Relaxed point defects in IrTi2O6 (P42/mnm)

Each is one defect in a periodic cell, named by the atoms that it adds and removes. Nearby atoms may have rearranged, and its site needn't be the most stable one. Unless it was free, the lattice is the bulk crystal's, which may come from another functional.

One O vacancy (Ir10O59Ti20, net moment 0.8 μB), relaxed in PBEsol:
89
Lattice="0 4.6244 8.7947 9.2488 -4.6244 0 4.6244 9.2488 0" pbc="T T T"
O 3.235 -1.37 0.04
O 1.413 1.439 0
O 7.869 3.211 0.028
O 6.045 6.059 0.041
Ir 4.602 0.039 0.058
O 12.513 3.235 0.057
Ir 9.261 4.612 0.067
O 10.667 5.999 0.055
Ti 2.404 2.505 1.178
Ti 11.581 2.212 1.307
Ti 7.024 -2.308 1.531
O 10.17 -0.951 1.509
O 5.595 -0.942 1.489
O 8.324 0.92 1.475
O 3.622 1.016 1.53
O 10.22 3.611 1.506
O 5.517 3.683 1.465
O 3.693 5.468 1.463
O 8.28 5.601 1.506
O 13.088 5.603 1.541
O 5.606 8.453 1.549
Ti 6.943 2.309 1.576
Ti 6.882 6.969 1.631
Ti 4.623 0.009 2.785
Ti 9.28 4.624 2.781
O 7.867 -1.347 2.917
O 5.979 1.359 2.929
O 10.681 1.37 2.922
O 3.111 3.166 2.884
O 7.881 3.266 2.923
O 5.905 5.994 2.912
O 10.661 5.97 2.907
O 3.194 7.765 2.915
O 7.912 7.903 2.935
Ti 9.272 0.064 2.993
Ti 4.564 4.558 2.962
Ti 4.427 9.059 2.993
O 5.588 8.41 4.346
O 3.683 0.932 4.423
O 8.33 0.932 4.383
Ir 6.926 2.306 4.394
O 0.895 3.684 4.398
O 5.509 3.688 4.373
O 10.146 3.68 4.417
O 3.682 5.483 4.418
O 8.305 5.522 4.375
O 13.027 5.59 4.354
Ir 2.295 6.909 4.432
Ir 6.924 6.939 4.359
Ir 11.561 6.94 4.387
O 10.155 8.323 4.416
Ir 2.321 2.363 4.457
O 10.569 1.312 5.848
Ti 9.168 4.583 5.762
O 3.307 7.931 5.83
Ti 9.197 9.229 5.773
O 5.992 1.385 5.886
O 3.284 3.192 5.917
O 7.8 3.232 5.904
Ti 4.664 4.682 5.935
O 6.015 6.019 5.856
O 10.597 5.976 5.858
O 7.858 7.819 5.857
O 12.48 7.907 5.852
O 6.063 10.68 5.937
Ti 9.232 -0.037 6.028
Ti 4.712 9.339 5.999
Ti 2.277 6.982 7.081
Ti 11.474 6.966 7.168
O 8.276 0.943 7.332
Ti 6.851 2.274 7.341
O 0.97 3.66 7.324
O 10.155 3.668 7.285
O 8.333 5.515 7.304
O 3.671 5.558 7.317
O 5.656 8.333 7.276
O 3.699 10.278 7.293
O 5.506 3.701 7.364
Ti 7.008 6.902 7.398
O 10.159 8.325 7.355
O 8.367 10.13 7.351
Ti 7.043 11.54 7.458
O 3.266 7.918 8.621
O 10.638 5.972 8.749
Ir 4.678 9.287 8.735
O 7.84 3.204 8.792
Ir 9.236 4.579 8.787
Ir 0.037 4.652 8.792
O 6.022 6.038 8.789
